Relaxed structures from a DFT study of N2 adsorbed on bare Mo(110)

They can include metastable forms and reference structures, such as a clean host or a free molecule. Learned potentials proposed many of the starting structures, and made any amorphous part.

A slab (Mo64N2), relaxed in rev-vdW-DF2 with the first 32 atoms held:
66
Lattice="10.9054 0 0 -3.6351 10.2817 0 0 0 24.0312" pbc="T T F"
Mo 0.909 1.286 5.007
Mo 3.635 1.286 5.007
Mo 6.361 1.286 5.007
Mo 9.088 1.286 5.007
Mo 0 3.856 5.007
Mo 2.727 3.856 5.007
Mo 5.453 3.856 5.007
Mo 8.179 3.856 5.007
Mo -0.909 6.426 5.007
Mo 1.817 6.426 5.007
Mo 4.544 6.426 5.007
Mo 7.27 6.426 5.007
Mo -1.817 8.997 5.007
Mo 0.909 8.997 5.007
Mo 3.635 8.997 5.007
Mo 6.361 8.997 5.007
Mo 0 0 7.232
Mo 2.727 0 7.232
Mo 5.453 0 7.232
Mo 8.179 0 7.232
Mo -0.909 2.57 7.232
Mo 1.817 2.57 7.232
Mo 4.544 2.57 7.232
Mo 7.27 2.57 7.232
Mo -1.817 5.141 7.232
Mo 0.909 5.141 7.232
Mo 3.635 5.141 7.232
Mo 6.361 5.141 7.232
Mo -2.727 7.711 7.232
Mo 0 7.711 7.232
Mo 2.727 7.711 7.232
Mo 5.453 7.711 7.232
Mo 2.712 3.837 9.434
Mo 6.375 9.016 9.434
Mo 0.909 1.286 9.47
Mo 3.639 1.283 9.465
Mo 6.361 1.285 9.459
Mo 9.084 1.287 9.465
Mo -0.003 3.858 9.465
Mo 5.443 3.861 9.486
Mo 8.178 3.856 9.458
Mo -0.908 6.426 9.459
Mo 1.827 6.418 9.486
Mo 4.544 6.426 9.469
Mo 7.261 6.433 9.486
Mo -1.815 8.993 9.465
Mo 0.91 8.996 9.458
Mo 3.646 8.991 9.486
Mo 5.454 0.004 11.611
Mo 8.18 0.035 11.597
Mo 4.544 2.535 11.597
Mo 1.828 2.585 11.587
Mo 7.269 2.566 11.611
Mo 9.991 2.574 11.594
Mo -1.814 5.144 11.611
Mo 0.875 5.128 11.597
Mo 3.597 5.087 11.622
Mo -2.693 7.723 11.597
Mo -0.004 7.709 11.611
Mo 5.49 7.764 11.622
Mo -0.905 10.279 11.594
Mo 7.259 10.267 11.587
Mo 6.425 5.096 11.678
Mo 2.663 7.755 11.677
N 5.084 6.044 12.935
N 4.007 6.806 12.936

A slab (Mo64N2), relaxed in vdW-DF2 with the first 32 atoms held:
66
Lattice="11.1831 0 0 -3.7277 10.5435 0 0 0 24.6432" pbc="T T F"
Mo 0.932 1.318 5.134
Mo 3.727 1.318 5.134
Mo 6.523 1.318 5.134
Mo 9.319 1.318 5.134
Mo 0 3.954 5.134
Mo 2.796 3.954 5.134
Mo 5.592 3.954 5.134
Mo 8.387 3.954 5.134
Mo -0.932 6.59 5.134
Mo 1.864 6.59 5.134
Mo 4.66 6.59 5.134
Mo 7.456 6.59 5.134
Mo -1.864 9.226 5.134
Mo 0.932 9.226 5.134
Mo 3.727 9.226 5.134
Mo 6.523 9.226 5.134
Mo 0 0 7.417
Mo 2.796 0 7.417
Mo 5.592 0 7.417
Mo 8.387 0 7.417
Mo -0.932 2.636 7.417
Mo 1.864 2.636 7.417
Mo 4.66 2.636 7.417
Mo 7.456 2.636 7.417
Mo -1.864 5.272 7.417
Mo 0.932 5.272 7.417
Mo 3.727 5.272 7.417
Mo 6.523 5.272 7.417
Mo -2.796 7.907 7.417
Mo 0 7.907 7.417
Mo 2.796 7.907 7.417
Mo 5.592 7.907 7.417
Mo 0.932 1.318 9.714
Mo 3.733 1.314 9.71
Mo 6.523 1.317 9.704
Mo 9.314 1.322 9.71
Mo 2.78 3.932 9.675
Mo -0.006 3.957 9.71
Mo 5.581 3.96 9.731
Mo 8.382 3.957 9.705
Mo -0.931 6.59 9.704
Mo 1.874 6.582 9.731
Mo 4.66 6.59 9.708
Mo 7.445 6.598 9.731
Mo -1.859 9.222 9.71
Mo 0.938 9.222 9.705
Mo 3.739 9.219 9.731
Mo 6.539 9.248 9.675
Mo 5.598 0 11.911
Mo 8.394 0.041 11.894
Mo 1.871 2.645 11.884
Mo 4.654 2.595 11.894
Mo 7.449 2.636 11.911
Mo 10.243 2.642 11.893
Mo 3.669 5.189 11.912
Mo -1.866 5.278 11.911
Mo 0.895 5.251 11.894
Mo -2.759 7.927 11.894
Mo 0.002 7.902 11.911
Mo 5.65 7.99 11.912
Mo -0.925 10.538 11.893
Mo 7.448 10.534 11.884
Mo 6.585 5.229 11.982
Mo 2.734 7.95 11.981
N 5.197 6.21 13.25
N 4.125 6.967 13.251

A slab (Mo64N2), relaxed in RPBE with the first 32 atoms held:
66
Lattice="10.9969 0 0 -3.6656 10.3679 0 0 0 24.2328" pbc="T T F"
Mo 0.917 1.297 5.049
Mo 3.665 1.297 5.049
Mo 6.415 1.297 5.049
Mo 9.164 1.297 5.049
Mo 0 3.888 5.049
Mo 2.749 3.888 5.049
Mo 5.499 3.888 5.049
Mo 8.247 3.888 5.049
Mo -0.917 6.48 5.049
Mo 1.833 6.48 5.049
Mo 4.582 6.48 5.049
Mo 7.331 6.48 5.049
Mo -1.833 9.072 5.049
Mo 0.917 9.072 5.049
Mo 3.665 9.072 5.049
Mo 6.415 9.072 5.049
Mo 0 0 7.293
Mo 2.749 0 7.293
Mo 5.499 0 7.293
Mo 8.247 0 7.293
Mo -0.917 2.592 7.293
Mo 1.833 2.592 7.293
Mo 4.582 2.592 7.293
Mo 7.331 2.592 7.293
Mo -1.833 5.184 7.293
Mo 0.917 5.184 7.293
Mo 3.665 5.184 7.293
Mo 6.415 5.184 7.293
Mo -2.749 7.776 7.293
Mo 0 7.776 7.293
Mo 2.749 7.776 7.293
Mo 5.499 7.776 7.293
Mo 3.67 1.293 9.548
Mo 6.415 1.295 9.542
Mo 9.16 1.299 9.548
Mo -0.004 3.891 9.548
Mo 2.735 3.869 9.518
Mo 8.245 3.889 9.542
Mo -0.916 6.48 9.542
Mo -1.829 9.069 9.548
Mo 0.919 9.07 9.542
Mo 6.428 9.091 9.518
Mo 0.917 1.297 9.553
Mo 5.487 3.893 9.569
Mo 1.842 6.471 9.569
Mo 4.582 6.48 9.551
Mo 7.322 6.488 9.569
Mo 3.677 9.066 9.569
Mo 5.502 0.001 11.704
Mo 8.248 0.034 11.689
Mo 1.844 2.608 11.68
Mo 4.583 2.558 11.689
Mo 7.329 2.591 11.704
Mo 10.075 2.595 11.688
Mo 3.632 5.137 11.722
Mo -1.832 5.187 11.704
Mo 0.884 5.172 11.689
Mo -2.716 7.787 11.689
Mo 0 7.773 11.704
Mo 5.532 7.823 11.722
Mo -0.913 10.365 11.688
Mo 7.319 10.352 11.68
Mo 6.471 5.145 11.774
Mo 2.693 7.815 11.773
N 5.124 6.096 13.058
N 4.043 6.861 13.059
